Relaxed structures: amorphous Fe59B23Hf18

A learned potential made each cell by melting and quenching, and DFT then relaxed it at 0 K.

A cell of the glass, with its volume free (B22Fe58Hf18), relaxed in r2SCAN:
98
Lattice="10.5646 0 0 0 10.5646 0 0 0 10.5646" pbc="T T T"
B 2.77 3.931 0.242
Fe 4.813 7.867 0.226
Fe 3.523 1.85 0.439
Fe 2.539 8.721 0.43
Fe 9.474 6.802 0.47
Fe 1.04 5.175 0.791
Fe 7.091 0.358 0.945
Fe 9.549 1.282 0.897
Fe 7.484 2.738 0.863
Fe 7.696 5.098 0.93
B 2.748 0.042 1.131
B 0.768 7.498 1.101
Hf 5.075 3.776 1.174
Fe 4.755 10.027 1.443
Hf 1.338 2.356 1.773
Fe 5.538 6.178 1.869
B 9.754 5.346 1.965
Hf 6.856 8.5 2.095
Hf 0.674 9.755 2.088
Fe 5.616 1.543 2.325
Fe 9.377 3.403 2.335
Hf 2.895 7.16 2.276
B 8.59 10.334 2.252
B 7.947 1.545 2.403
Fe 2.732 4.589 2.355
Fe 9.324 8.175 2.378
B 3.408 0.942 2.46
B 0.607 4.604 2.828
B 3.09 9.697 2.786
Fe 8.055 6.183 3.012
Fe 0.363 6.75 3.092
Fe 4.762 8.385 3.644
Hf 7.099 3.485 3.749
B 6.121 6.791 3.81
B 8.65 9.486 3.834
Fe 7.015 0.359 3.94
Hf 9.751 1.194 3.904
Hf 3.776 2.84 4.019
Fe 4.537 0.143 4.077
Fe 1.966 0.666 4.098
Fe 4.373 5.683 4.12
Fe 0.826 3.146 4.344
Fe 9.632 4.958 4.386
Fe 1.884 5.337 4.535
Fe 0.112 9.185 4.607
Fe 6.883 8.495 4.822
Fe 9.006 7.563 4.906
B 0.458 7.018 5.116
Hf 2.606 8.417 5.138
Fe 7.24 5.891 5.312
B 7.919 1.836 5.488
Fe 5.881 1.773 5.768
Fe 5.241 4.151 5.831
Fe 5.201 7.091 5.913
Fe 3.459 1.023 6.107
Fe 0.914 0.341 6.244
Fe 9.817 2.248 6.223
B 10.342 4.231 6.16
Hf 8.464 10.213 6.195
Fe 8.102 3.838 6.421
Hf 5.291 9.737 6.584
Hf 1.892 3.175 6.715
Fe 3.501 5.529 6.656
Fe 1.113 5.88 6.733
Fe 9.247 6.01 6.808
Hf 0.047 8.395 7.152
B 2.639 9.875 7.198
B 6.321 3.265 7.29
Fe 7.587 7.881 7.379
Fe 6.308 5.389 7.584
Fe 7.491 1.616 7.665
Fe 10.225 4.024 8.175
Fe 2.372 1.228 8.276
Hf 2.749 7.661 8.292
Fe 5.417 7.7 8.398
B 4.356 5.794 8.549
B 1.452 9.92 8.467
Hf 10.074 1.248 8.554
Hf 4.305 3.282 8.644
Fe 6.925 10.098 8.697
Fe 2.208 5.009 8.884
Fe 8.377 5.531 9.015
Fe 0.239 6.22 9.009
B 9.162 7.482 8.978
Fe 7.19 3.469 9.191
Hf 3.992 10.191 9.38
Fe 1.398 2.865 9.649
B 7.916 1.355 9.786
Fe 0.544 8.536 9.777
Fe 5.89 5.533 9.942
Fe 5.772 1.481 10.043
Fe 7.225 7.452 10.003
Fe 1.222 0.356 10.328
B 1.791 6.858 10.383
Hf 8.871 9.542 10.372
Fe 9.727 3.915 10.533
B 6.179 9.361 10.47
Fe 3.62 5.816 10.561

A cell of the glass, with its volume free (B24Fe60Hf18), relaxed in r2SCAN:
102
Lattice="10.6539 0 0 0 10.6539 0 0 0 10.6539" pbc="T T T"
Hf 9.994 4.893 0.468
Fe 1.668 8.756 0.543
Fe 9.629 1.96 0.555
Fe 4.275 8.801 0.639
Hf 7.134 8.808 0.592
Fe 3.158 0.631 0.735
B 1.227 6.504 0.661
Fe 10.016 7.861 0.781
Fe 7.253 0.863 0.991
Hf 5.24 6.054 0.994
Fe 1.314 2.629 1.265
Hf 7.474 3.444 1.296
Hf 4.547 2.939 1.405
Fe 2.247 4.844 1.52
Fe 5.231 0.016 1.903
Fe 9.483 9.858 1.966
Fe 1.015 0.227 2.079
Hf 8.051 6.256 2.254
Fe 0.307 6.448 2.441
B 0.684 8.568 2.507
Fe 3.093 9.712 2.627
Hf 3.01 7.139 2.655
Fe 10.438 4.07 2.851
Hf 9.142 1.527 3.041
Fe 3.148 1.753 3.007
Fe 5.436 8.36 3.133
Fe 6.32 1.766 3.217
B 1.881 3.532 3.229
B 5.661 6.307 3.312
Fe 7.258 9.976 3.287
Fe 3.77 4.676 3.407
B 1.657 5.309 3.521
B 8.363 4.153 3.573
Fe 6.18 4.37 3.595
Fe 9.43 8.21 3.598
B 2.325 0.254 4.033
B 4.729 2.853 4.029
Fe 0.904 1.892 4.076
Fe 0.551 9.811 4.156
B 9.03 10.092 4.337
Fe 9.637 5.718 4.433
B 7.493 2.91 4.521
Fe 7.449 7.07 4.53
Fe 1.028 7.254 4.554
Hf 4.862 0.223 4.702
Fe 2.921 8.778 4.843
Fe 9.482 3.112 5.008
Fe 0.866 4.318 5.107
B 4.697 4.236 5.159
Fe 7.724 0.948 5.301
Fe 2.782 5.62 5.432
B 9.725 7.607 5.533
Fe 10.147 0.615 5.622
Hf 2.889 2.726 5.608
Fe 7.658 4.78 5.608
Hf 5.163 6.538 5.692
Fe 5.858 2.677 5.935
Fe 2.168 0.288 5.997
Hf 7.367 9.063 6.138
B 8.961 6.24 6.323
Fe 0.365 2.457 6.63
B 9.811 4.449 6.552
Fe 0.343 6.229 6.575
B 7.328 6.534 6.83
Hf 0.888 8.883 6.796
Fe 8.255 2.827 6.99
Hf 4.105 9.058 7.126
Fe 4.288 4.26 7.261
Fe 4.147 1.062 7.414
Fe 6.498 0.71 7.512
Fe 1.641 4.48 7.513
Fe 2.744 6.676 7.601
Fe 9.143 7.976 7.568
Fe 6.526 4.673 7.794
Hf 9.206 0.392 7.951
Fe 1.324 0.808 8.021
B 5.53 2.604 8.107
Fe 8.765 5.366 8.222
Fe 7.126 7.343 8.7
B 7.663 9.362 8.73
Fe 4.952 6.499 8.823
Hf 10.335 3.097 8.947
B 3.357 5.039 8.905
B 2.181 8.361 8.945
Hf 0.318 6.839 9.095
Fe 5.555 9.406 9.18
Fe 3.026 10.288 9.248
Fe 7.429 2.384 9.328
Hf 2.936 2.591 9.252
B 3.848 8.195 9.32
Fe 0.332 9.438 9.335
B 7.179 0.191 9.555
B 9.035 8.466 9.6
Fe 5.376 3.911 9.738
Fe 5.266 1.134 9.873
Fe 1.563 4.754 9.898
Fe 7.252 5.385 10.154
B 8.62 6.862 10.243
Fe 2.959 6.698 10.323
Fe 0.916 0.782 10.35
Fe 9.111 10.439 10.4
B 3.574 4.642 10.592

A cell of the glass, with its volume free (B22Fe58Hf18), relaxed in r2SCAN:
98
Lattice="10.5651 0 0 0 10.5651 0 0 0 10.5651" pbc="T T T"
Fe 6.851 1.215 0.003
Fe 0.882 6.006 0.088
Fe 8.293 3.173 0.801
Fe 10.177 9.912 0.782
Hf 1.769 8.262 0.871
Fe 5.759 3.11 0.989
Fe 4.687 6.876 1.005
B 3.333 10.315 1.079
Fe 5.916 9.509 1.191
B 8.774 1.131 1.334
B 10.023 6.909 1.264
Fe 0.233 1.615 1.407
Hf 3.106 2.505 1.585
Fe 2.748 5.566 1.55
B 7.854 10.283 1.738
Fe 8.276 8.253 1.788
Fe 9.73 4.927 1.871
B 4.661 4.619 1.972
Hf 7.024 5.466 1.965
Fe 1.833 0.128 2.325
Fe 4.818 0.771 2.255
Fe 1.116 3.89 2.305
B 6.096 7.795 2.424
B 10.33 8.213 2.374
Fe 7.027 1.405 2.548
B 9.29 6.731 2.845
B 1.163 8.895 3.089
Hf 3.835 8.918 3.122
B 0.919 1.822 3.303
Hf 9.265 2.82 3.373
Fe 4.874 6.254 3.379
Fe 6.835 9.601 3.388
Hf 9.72 10.432 3.375
Hf 1.182 6.45 3.474
Fe 3.294 4.575 3.692
Fe 7.481 7.226 3.932
Hf 5.699 3.294 4.079
Fe 8.608 5.239 4.097
Fe 9.744 8.01 4.373
Hf 2.947 1.315 4.52
Fe 5.467 0.457 4.563
Fe 1.494 3.436 4.585
B 8.073 9.034 4.849
Fe 1.512 9.517 4.947
Fe 7.739 1.166 5.018
Fe 5.591 7.937 4.988
B 8.008 3.519 5.259
Fe 0.243 1.584 5.409
B 3.616 3.614 5.522
Fe 3.234 7.729 5.558
Fe 4.578 5.665 5.693
Fe 2.274 5.34 5.882
Fe 6.99 5.357 5.889
Hf 10.144 4.525 6.003
Fe 4.032 9.905 6.117
Fe 6.731 9.631 6.233
B 8.891 2.291 6.283
Fe 8.362 7.405 6.28
Hf 9.504 10.05 6.437
Fe 4.428 1.854 6.473
B 5.102 3.833 6.517
Hf 0.723 7.515 6.479
B 6.226 1.002 6.564
Fe 6.845 2.898 6.669
Fe 1.609 0.134 7.023
Hf 2.133 2.867 7.435
B 2.927 6.785 7.41
B 6.092 4.742 7.732
Fe 10.296 1.871 7.802
Hf 5.327 7.481 7.789
Fe 3.954 4.968 7.919
B 3.487 0.72 8.001
Fe 7.792 0.906 8.043
B 9.435 7.926 8.008
Fe 3.025 8.969 8.043
B 0.043 3.914 8.118
Fe 5.345 10.367 8.088
Fe 1.558 5.372 8.209
Fe 7.641 8.883 8.305
Fe 9.92 5.882 8.438
Fe 7.617 6.316 8.374
Hf 8.219 3.615 8.64
Hf 5.199 2.609 8.773
Fe 10.107 9.917 8.904
Fe 1.016 8.008 8.951
Fe 3.131 6.651 9.563
B 6.117 9.54 9.699
Hf 1.756 0.57 9.86
Fe 9.414 1.396 9.938
Fe 5.712 5.21 9.891
Fe 9.358 7.782 10.046
Fe 4.51 0.596 10.209
Fe 3.344 4.295 10.177
Fe 4.184 8.86 10.233
Hf 0.463 3.579 10.306
Fe 8.05 9.854 10.332
Fe 8.636 5.606 10.492
Fe 6.781 7.567 10.454

A cell of the glass, with its volume free (B24Fe60Hf18), relaxed in r2SCAN:
102
Lattice="10.659 0 0 0 10.659 0 0 0 10.659" pbc="T T T"
Fe 0.994 8.559 0.051
Fe 6.705 7.753 0.195
Fe 10.329 0.275 0.279
Hf 1.769 2.146 0.33
Fe 0.422 4.519 0.257
Fe 8.475 9.413 0.349
Hf 5.705 3.436 0.5
B 6.933 5.838 0.825
Fe 3.185 7.254 0.911
Fe 4.047 1.23 1.025
Fe 6.373 0.533 1.089
Fe 8.295 4.348 1.133
Fe 2.588 4.908 1.174
Fe 4.892 9.171 1.228
Fe 9.859 2.58 1.451
B 7.683 2.326 1.59
Fe 0.631 6.83 1.683
B 4.38 5.457 1.98
Fe 10.055 9.016 2.071
Hf 2.188 9.741 2.105
Fe 8.321 6.876 2.178
Fe 8.537 0.571 2.291
Fe 5.545 7.026 2.463
Fe 6.348 4.774 2.649
Fe 10.065 5.079 2.603
Fe 1.202 3.626 2.71
Fe 0.149 0.799 2.915
Fe 6.246 1.972 2.991
Fe 4.62 0.183 3.123
Hf 6.894 9.184 3.093
Fe 2.384 1.544 3.184
Hf 4.003 3.381 3.152
B 8.23 4.876 3.279
Fe 8.555 2.875 3.45
Hf 2.516 6.373 3.481
Fe 3.96 8.623 3.73
B 0.544 9.698 3.977
B 1.864 8.655 4.224
Fe 9.09 9.676 4.179
B 9.251 1.098 4.325
B 0.493 4.929 4.291
Fe 7.33 6.322 4.318
Fe 4.711 5.573 4.353
Hf 10.437 7.38 4.358
Fe 7.299 0.764 4.723
B 4.652 1.523 4.665
Hf 0.553 2.363 5.044
Fe 2.304 4.286 4.971
Hf 6.458 3.535 5.192
B 3.289 2.455 5.319
Fe 9.118 4.821 5.255
Fe 5.303 10.342 5.455
Hf 2.581 10.637 5.492
Hf 5.522 7.737 5.65
B 7.37 9.541 5.68
Fe 8.408 7.781 5.756
Fe 8.803 2.327 5.929
B 4.119 4.029 5.91
Fe 2.654 7.923 6.016
Fe 0.802 5.65 6.179
B 5.114 5.399 6.332
Hf 9.805 10.347 6.461
Fe 4.492 1.565 6.786
Fe 7.059 5.829 6.769
Fe 3.181 5.731 6.965
Fe 10.406 3.688 7.16
Fe 10.398 7.75 7.25
Hf 6.983 0.953 7.453
Hf 2.389 3.115 7.543
Fe 7.912 3.773 7.463
B 1.641 7.054 7.527
Fe 9.208 5.837 7.666
Hf 4.531 9.552 7.952
Hf 5.302 3.927 8.143
Hf 7.656 8.319 8.124
Fe 1.773 9.299 8.083
Fe 0.875 1.069 8.289
Fe 9.316 1.798 8.279
Fe 5.222 6.739 8.255
Fe 0.848 5.341 8.643
Fe 3.168 0.843 8.996
B 0.422 3.167 9.034
B 0.845 7.462 9.01
Fe 10.234 9.389 9.034
Fe 2.987 7.26 9.067
B 8.491 10.526 9.078
B 7.239 2.908 9.17
Fe 5.469 1.543 9.385
Fe 7.214 5.436 9.369
Fe 9.177 3.993 9.524
Fe 3.112 4.797 9.59
B 3.799 2.727 9.683
Fe 6.582 9.948 9.763
B 1.402 10.467 9.861
B 4.791 8.061 9.998
B 10.184 2.216 10.138
Fe 3.152 9.447 10.282
B 4.761 10.601 10.28
Fe 8.121 1.545 10.395
B 1.449 6.418 10.422
Hf 9.497 6.747 10.368
Fe 4.98 6.039 10.598
